Relaxed surfaces of NSrBaAu (R3m)

Miller indices refer to the conventional cell with roughly a = 4.0 Å, c = 22.4 Å. A slab's termination, or an adsorbate's site, needn't be the most stable one. Unless it was free, the lattice is the bulk crystal's, which may come from another functional.

A (10-14) slab (5 Au, 5 Ba, 5 N and 5 Sr atoms), relaxed in r2SCAN with the first 4 atoms held:
20
Lattice="3.957 0 0 0 8.9365 0 0 0 28.0863" pbc="T T F"
Sr 0 0.028 13.79
Au 1.979 6.411 13.98
N 1.979 1.791 14.071
Ba 0 3.646 14.296
Au 1.979 2.789 7.916
Sr 0 5.409 8.112
Ba 0 8.876 8.281
N 1.979 7.032 8.427
Sr 1.979 7.249 10.922
N 0 0.073 11.115
Au 0 4.713 11.183
Ba 1.979 1.904 11.263
Sr 1.979 1.846 16.68
N 0 3.55 17.012
Ba 1.979 5.521 17.258
Au 0 8.447 17.715
Au 1.979 0.618 19.619
Sr 0 3.369 19.573
N 1.979 5.206 19.851
Ba 0 6.752 20.581

A (10-17) slab (14 Au, 14 Ba, 14 N and 14 Sr atoms), relaxed in r2SCAN with the first 26 atoms held:
56
Lattice="7.9141 0 0 -1.9785 11.087 0 0 0 32.417" pbc="T T F"
Au 1.979 1.99 12.648
Au 5.936 1.99 12.648
Ba 1.979 10.495 13.687
Ba 5.936 10.495 13.687
N 0 8.647 13.962
N 3.957 8.647 13.962
Sr 1.979 6.873 14.16
Sr 5.936 6.873 14.16
Au 0 4.462 15.022
Au 3.957 4.462 15.022
Ba 1.979 1.88 16.06
Ba 5.936 1.88 16.06
N 0 0.031 16.336
N 3.957 0.031 16.336
Sr 0 9.344 16.534
Sr 3.957 9.344 16.534
Au 1.979 6.933 17.395
Au 5.936 6.933 17.395
Ba 0 4.351 18.434
Ba 3.957 4.351 18.434
N 1.979 2.503 18.71
N 5.936 2.503 18.71
Sr 0 0.729 18.908
Sr 3.957 0.729 18.908
Au 0 9.405 19.769
Au 3.957 9.405 19.769
Au 0.002 7.913 8.005
Ba 1.926 5.327 8.893
Ba 5.989 5.313 8.883
Sr 1.989 1.936 9.511
Sr 5.925 1.919 9.536
N 0 3.621 9.479
N 3.96 3.584 9.468
Au 1.939 10.521 10.125
Au 5.974 10.537 10.142
Ba -0.002 7.984 11.247
Ba 3.958 7.999 11.276
N 1.994 6.176 11.585
N 5.92 6.176 11.588
Sr 3.958 4.412 11.827
Sr 0 4.416 11.859
Ba 1.977 6.824 20.628
Ba 5.936 6.807 20.697
N -0.017 4.946 21.13
N 3.975 4.948 21.131
Sr 5.934 3.178 21.24
Sr 1.98 3.218 21.314
Au 0.025 0.841 22.253
Au 3.934 0.84 22.255
N 1.977 7.564 23.099
N 5.936 7.529 23.185
Ba -0.008 9.313 23.206
Ba 3.965 9.32 23.181
Sr 0.083 5.831 23.522
Sr 3.875 5.836 23.525
Au 1.979 3.469 24.476
